Relaxed crystal structures

Nb5S8 (P312), relaxed in r2SCAN+rVV10:
{"group": "P312", "cell": {"a": 5.78, "c": 24.923}, "sites": [["Nb", "1a", 0, 0, 0], ["Nb", "2g", 0, 0, 0.1278], ["Nb", "2g", 0, 0, 0.3805], ["Nb", "2h", "1/3", "2/3", 0.1261], ["Nb", "2h", "1/3", "2/3", 0.2544], ["Nb", "2h", "1/3", "2/3", 0.3815], ["Nb", "2i", "2/3", "1/3", 0.1269], ["Nb", "2i", "2/3", "1/3", 0.3805], ["S", "6l", 0.0001, 0.3333, 0.6829], ["S", "6l", 0.3334, 0.0014, 0.5574], ["S", "6l", 0.3349, 0.0011, 0.0639], ["S", "6l", 0.3349, 0.0021, 0.1901]]}

Fe5S8 (P4332), relaxed in r2SCAN+rVV10:
{"group": "P4_332", "cell": {"a": 9.772}, "sites": [["Fe", "8c", 0.9976, 0.9976, 0.9976], ["Fe", "12d", 0.125, 0.3663, 0.8837], ["S", "8c", 0.3831, 0.3831, 0.3831], ["S", "24e", 0.1207, 0.1246, 0.3812]]}

Cr5S8 (C2/m), relaxed in r2SCAN+rVV10:
{"group": "C2/m", "cell": {"a": 11.93, "b": 6.847, "c": 8.155, "beta": 138.26}, "sites": [["Cr", "2a", 0, 0, 0], ["Cr", "4i", 0.2601, 0, 0.5264], ["Cr", "4h", 0, 0.2279, 0.5], ["S", "4i", 0.3012, 0, 0.2786], ["S", "4i", 0.7843, 0, 0.2404], ["S", "8j", 0.5413, 0.2598, 0.2535]]}

Mn5S8 (F-43m), relaxed in r2SCAN+rVV10:
{"group": "F-43m", "cell": {"a": 9.88}, "sites": [["Mn", "4a", 0, 0, 0], ["Mn", "16e", 0.6198, 0.6198, 0.6198], ["S", "16e", 0.3815, 0.3815, 0.3815], ["S", "16e", 0.8643, 0.8643, 0.8643]]}

Mn5S8 (F-43m), relaxed in HSE06+D3:
{"group": "F-43m", "cell": {"a": 9.906}, "sites": [["Mn", "4a", 0, 0, 0], ["Mn", "16e", 0.6185, 0.6185, 0.6185], ["S", "16e", 0.3801, 0.3801, 0.3801], ["S", "16e", 0.8635, 0.8635, 0.8635]]}

Mn5S8 (P-4), relaxed in r2SCAN+rVV10:
{"group": "P-4", "cell": {"a": 5.77, "c": 7.284}, "sites": [["Mn", "1a", 0, 0, 0], ["Mn", "1c", 0.5, 0.5, 0], ["Mn", "2g", 0, 0.5, 0.3904], ["Mn", "1b", 0, 0, 0.5], ["S", "4h", 0.1927, 0.3141, 0.1374], ["S", "4h", 0.291, 0.7932, 0.3776]]}

Fe5S8 (P2), relaxed in r2SCAN+rVV10:
{"group": "P2", "cell": {"a": 5.474, "b": 6.739, "c": 5.852, "beta": 90.58}, "sites": [["Fe", "1a", 0, 0, 0], ["Fe", "1a", 0, 0.4684, 0], ["Fe", "1b", 0, 0.7328, 0.5], ["Fe", "1c", 0.5, 0.5092, 0], ["Fe", "1d", 0.5, 0.206, 0.5], ["S", "2e", 0.2443, 0.7371, 0.8341], ["S", "2e", 0.2466, 0.9762, 0.3287], ["S", "2e", 0.2562, 0.4794, 0.3284], ["S", "2e", 0.2579, 0.2362, 0.8356]]}

Mn5S8 (C2/m), relaxed in r2SCAN+rVV10:
{"group": "C2/m", "cell": {"a": 11.87, "b": 6.87, "c": 6.104, "beta": 108.63}, "sites": [["Mn", "2a", 0, 0, 0], ["Mn", "4h", 0, 0.2539, 0.5], ["Mn", "4i", 0.2525, 0, 0.5011], ["S", "4i", 0.1176, 0, 0.7327], ["S", "4i", 0.3828, 0, 0.2759], ["S", "8j", 0.1213, 0.2463, 0.2642]]}

Mn5S8 (C2/m), relaxed in r2SCAN+rVV10:
{"group": "C2/m", "cell": {"a": 11.463, "b": 6.821, "c": 8.163, "beta": 133.54}, "sites": [["Mn", "2a", 0, 0, 0], ["Mn", "4h", 0, 0.2584, 0.5], ["Mn", "4i", 0.2615, 0, 0.0076], ["S", "4i", 0.0237, 0, 0.3262], ["S", "4i", 0.4658, 0, 0.6678], ["S", "8j", 0.2148, 0.2478, 0.1682]]}
